Relaxed structures from a DFT study of the aqueous equilibrium [Pb(H2O)6]²⁺ + SO4²⁻ ⇌ [Pb(SO4)(H2O)3] + 3 H2O; ligand, in any protonation state: sulfate

They can include metastable forms and fragments. Learned potentials proposed many of the starting structures.

A dissolved species (6 H, 7 O, 1 Pb and 1 S atoms, singlet), relaxed in B3LYP-D4 in a continuum of water:
15
pbc="F F F"
Pb -0.884 -0.619 1.702
O 1.254 1.001 -0.68
S 1.478 -0.472 -0.826
O 1.122 -1.106 0.51
O 2.874 -0.769 -1.139
O 0.549 -1.017 -1.846
O -1.371 1.162 0.018
O -1.58 -1.938 -0.404
O 0.817 1.321 2.097
H -1.975 0.847 -0.674
H -0.494 1.289 -0.425
H -2.429 -1.63 -0.759
H -0.897 -1.663 -1.069
H 1.156 1.434 1.181
H 0.38 2.16 2.314

A dissolved species (8 H, 8 O, 1 Pb and 1 S atoms, singlet), relaxed in B3LYP-D4 in a continuum of water:
18
pbc="F F F"
Pb -0.183 -1.355 0.907
O 1.167 0.257 -0.262
S 0.624 1.492 -0.955
O -0.198 1.039 -2.105
O 1.742 2.334 -1.38
O -0.245 2.201 0.034
O -2.176 0.313 0.498
O 2.184 -2.351 0.203
O -0.767 -1.572 -1.577
O 0.263 0.796 2.453
H 2.095 -3.125 -0.376
H -1.683 1.154 0.338
H -1.712 -1.758 -1.696
H 0.117 1.484 1.766
H 2.483 -1.633 -0.381
H -0.634 -0.648 -1.914
H -2.63 0.444 1.346
H -0.447 0.929 3.1

A dissolved species (4 H, 6 O, 1 Pb and 1 S atoms, singlet), relaxed in B3LYP-D4 in a continuum of water:
12
pbc="F F F"
Pb 0.498 -1.234 1.812
O -0.102 -0.362 -1.836
S -1.333 -0.252 -1.008
O -1.184 -1.214 0.167
O -2.526 -0.62 -1.768
O -1.444 1.122 -0.448
O 1.894 -0.877 -0.171
O 0.064 1.177 1.724
H 1.256 -0.635 -0.904
H 0.876 1.696 1.597
H 2.492 -0.118 -0.068
H -0.491 1.319 0.902

A dissolved species (2 H, 5 O, 1 Pb and 1 S atoms, singlet), relaxed in B3LYP-D4 in a continuum of water:
9
pbc="F F F"
Pb -0.235 1.078 -1.878
O 0.198 -0.7 1.386
S 1.226 -0.141 0.487
O 0.921 1.33 0.25
O 1.057 -0.75 -0.895
O 2.58 -0.328 0.989
O -1.897 0.215 -0.224
H -2.472 -0.471 -0.604
H -1.379 -0.231 0.489

A dissolved species (10 H, 9 O, 1 Pb and 1 S atoms, singlet), relaxed in B3LYP-D4 in a continuum of water:
21
pbc="F F F"
Pb 0.13 -0.236 -1.266
O -0.836 0.546 0.779
S -0.336 0.228 2.175
O 1.133 0.51 2.192
O -0.566 -1.216 2.427
O -1.047 1.069 3.139
O -0.729 2.213 -1.866
O 1.647 1.833 -0.23
O -2.473 -0.565 -1.67
O -0.94 -2.356 -0.02
O 2.075 -1.291 0.329
H -0.674 2.411 -2.815
H 0.021 2.686 -1.464
H 2.584 1.77 -0.47
H 1.598 1.53 0.705
H -2.533 -1.427 -1.221
H -2.697 -0.748 -2.597
H -0.392 -3.149 -0.127
H -0.831 -2.084 0.926
H 2.925 -1.013 -0.045
H 1.941 -0.711 1.116

A dissolved species (10 H, 9 O, 1 Pb and 1 S atoms, singlet), relaxed in B3LYP-D4 in a continuum of water:
21
pbc="F F F"
Pb -0.802 -0.998 -0.314
O 0.356 1.059 0.014
S 1.669 1.355 0.717
O 2.737 0.563 0.049
O 1.537 0.927 2.135
O 1.937 2.794 0.62
O 1.699 -1.806 -0.679
O -2.299 0.132 1.652
O -2.512 0.837 -1.297
O 0.239 -1.423 2.106
O -0.083 -0.426 -2.851
H -0.834 -0.056 -3.343
H 0.891 -2.138 2.049
H 2.201 -0.976 -0.46
H -2.822 1.336 -0.524
H -1.868 -0.184 2.463
H 0.772 -0.594 2.241
H -3.19 -0.252 1.684
H 0.56 0.301 -2.806
H -2.022 1.488 -1.826
H 1.833 -1.941 -1.63

A dissolved species (10 H, 9 O, 1 Pb and 1 S atoms, singlet), relaxed in B3LYP-D4 in a continuum of water:
21
pbc="F F F"
Pb 0.176 0.781 -0.955
O 0.866 1.001 1.418
S 0.263 0.202 2.547
O -1.227 0.32 2.431
O 0.73 0.727 3.832
O 0.656 -1.221 2.363
O -1.726 -0.733 -0.035
O 2.861 0.809 -1.275
O -0.235 -0.992 -2.962
O -1.656 2.391 0.537
O 1.273 -1.427 -0.261
H 3.127 0.884 -2.205
H -1.737 -0.467 0.919
H -0.937 -1.61 -2.697
H 1.087 -1.498 0.713
H -2.558 2.324 0.19
H 3.003 -0.126 -1.048
H -0.587 -0.547 -3.75
H 0.824 -2.183 -0.67
H -1.637 1.779 1.306
H -2.568 -0.415 -0.397

A dissolved species with 12 outer waters (30 H, 19 O, 1 Pb and 1 S atoms, singlet), relaxed in B3LYP-D4 in a continuum of water:
51
pbc="F F F"
Pb -1.641 0.522 3.17
O 1.571 1.815 1.39
S 1.418 0.343 1.366
O 0.651 -0.088 2.582
O 2.733 -0.327 1.372
O 0.631 -0.07 0.166
O -2.394 1.938 1.319
O -1.731 -1.105 1.139
O -0.186 2.556 3.533
H -2.773 1.394 0.59
H -1.669 2.488 0.91
H -2.437 -0.737 0.551
H -0.89 -0.855 0.686
H 0.551 2.445 2.895
H -0.611 3.413 3.273
O -0.406 3.443 0.329
H -0.397 3.501 -0.659
H 0.367 2.894 0.59
O -2.072 -0.769 -2.705
H -2.495 -0.83 -3.575
H -1.756 -1.692 -2.484
O 2.595 -3.153 1.185
H 2.002 -3.486 1.875
H 2.672 -2.19 1.364
O -1.15 4.913 2.516
H -0.932 4.549 1.627
H -2.116 4.999 2.522
O 1.408 -2.359 -1.229
H 1.092 -1.534 -0.797
H 1.766 -2.866 -0.466
O -3.419 0.183 -0.565
H -4.363 -0.025 -0.621
H -3.01 -0.134 -1.414
O -2.017 -3.79 0.539
H -1.948 -2.855 0.849
H -2.953 -4.02 0.641
O -0.371 3.449 -2.395
H -0.197 2.472 -2.481
H -1.257 3.583 -2.765
O -1.106 -3.183 -2.027
H -0.173 -2.962 -1.787
H -1.506 -3.463 -1.171
O 3.903 -0.892 -1.136
H 3.6 -0.583 -0.256
H 3.146 -1.436 -1.435
O 0.205 0.811 -2.438
H 0.443 0.601 -1.51
H -0.603 0.272 -2.601
O 5.907 -2.726 -0.601
H 6.701 -2.402 -1.051
H 5.211 -2.055 -0.806

A dissolved species with 12 outer waters (32 H, 20 O, 1 Pb and 1 S atoms, singlet), relaxed in B3LYP-D4 in a continuum of water:
54
pbc="F F F"
Pb -0.079 -1.138 -0.947
O 1.053 0.985 -1.199
S 0.595 2.306 -1.788
O 0.338 2.093 -3.236
O 1.639 3.304 -1.564
O -0.674 2.69 -1.106
O -2.209 0.438 -1.01
O 2.22 -1.92 -0.007
O -0.155 -0.578 -3.622
O -0.352 -0.35 1.43
H 2.072 -2.417 0.838
H -1.806 1.341 -1.004
H -1.129 -0.605 -3.763
H -0.256 0.641 1.457
H 2.537 -2.572 -0.685
H 0.075 0.381 -3.617
H -2.657 0.322 -0.141
H 0.242 -0.662 2.153
O -2.892 -0.26 -3.549
H -2.832 -0.071 -2.582
H -3.645 -0.857 -3.67
O 1.724 -2.474 -4.215
H 1.317 -3.129 -4.801
H 1.016 -1.806 -4.042
O -0.776 0.471 5.11
H -1.372 -0.15 5.556
H -1.36 1.003 4.519
O 2.981 -3.545 -2.037
H 2.491 -3.194 -2.824
H 2.675 -4.459 -1.936
O 3.385 0.571 0.188
H 2.654 0.916 -0.371
H 3.158 -0.387 0.213
O -3.039 -0.04 1.6
H -3.614 -0.784 1.832
H -2.111 -0.371 1.677
O 1.806 -3.08 2.428
H 1.585 -2.268 2.943
H 1.002 -3.621 2.454
O 2.365 1.587 2.544
H 2.791 1.232 1.725
H 1.512 1.952 2.227
O -0.199 2.346 1.612
H -0.458 2.601 0.698
H -0.993 2.436 2.184
O -2.196 2.358 -4.416
H -1.314 2.342 -3.988
H -2.56 1.473 -4.215
O 1.269 -0.677 3.642
H 1.751 0.127 3.319
H 0.547 -0.329 4.218
O -2.325 1.966 3.338
H -3.015 2.566 3.659
H -2.78 1.297 2.772

A dissolved species with 12 outer waters (34 H, 21 O, 1 Pb and 1 S atoms, singlet), relaxed in B3LYP-D4 in a continuum of water:
57
pbc="F F F"
Pb -1.293 0.971 0.462
O 0.823 -0.058 -0.078
S 2.22 0.503 -0.201
O 3.145 -0.632 -0.384
O 2.543 1.25 1.038
O 2.258 1.42 -1.365
O -1.876 -0.168 -1.832
O -0.245 2.602 -1.523
O -2.157 -1.456 1.044
O 0.403 2.894 1.592
O -0.722 0.314 3.05
H -1.16 -0.706 -2.266
H -2.064 0.564 -2.466
H -0.138 3.505 -1.14
H 0.669 2.244 -1.601
H -2.576 -1.504 1.935
H -2.785 -1.822 0.375
H 1.256 2.409 1.515
H 0.191 2.94 2.549
H 0.205 -0.04 3.11
H -0.689 1.163 3.541
O -1.202 -3.945 -1.677
H -1.018 -4.891 -1.773
H -0.649 -3.627 -0.918
O 1.895 -0.399 3.224
H 2.131 -1.263 2.814
H 2.199 0.252 2.555
O 2.946 0.69 -3.941
H 2.216 0.956 -4.52
H 2.684 1.002 -3.044
O 0.146 -2.718 0.343
H -0.681 -2.396 0.777
H 0.502 -1.879 -0.021
O 0.167 4.951 -0.146
H -0.633 5.465 0.039
H 0.259 4.325 0.615
O -2.851 -1.233 3.685
H -2.609 -1.996 4.232
H -2.029 -0.683 3.623
O -2.051 2.049 -3.463
H -1.382 2.399 -2.823
H -2.833 2.608 -3.346
O -3.473 -2.336 -1.195
H -3.059 -1.52 -1.56
H -2.812 -3.032 -1.399
O 2.576 -1.869 -2.858
H 2.764 -1.07 -3.399
H 2.798 -1.572 -1.949
O -0.178 -1.808 -3.147
H 0.799 -1.831 -2.999
H -0.51 -2.653 -2.774
O 2.62 -2.616 1.664
H 1.723 -2.841 1.333
H 2.96 -2.015 0.969
O -0.432 2.823 4.246
H -1.191 3.371 4.501
H 0.201 2.905 4.977
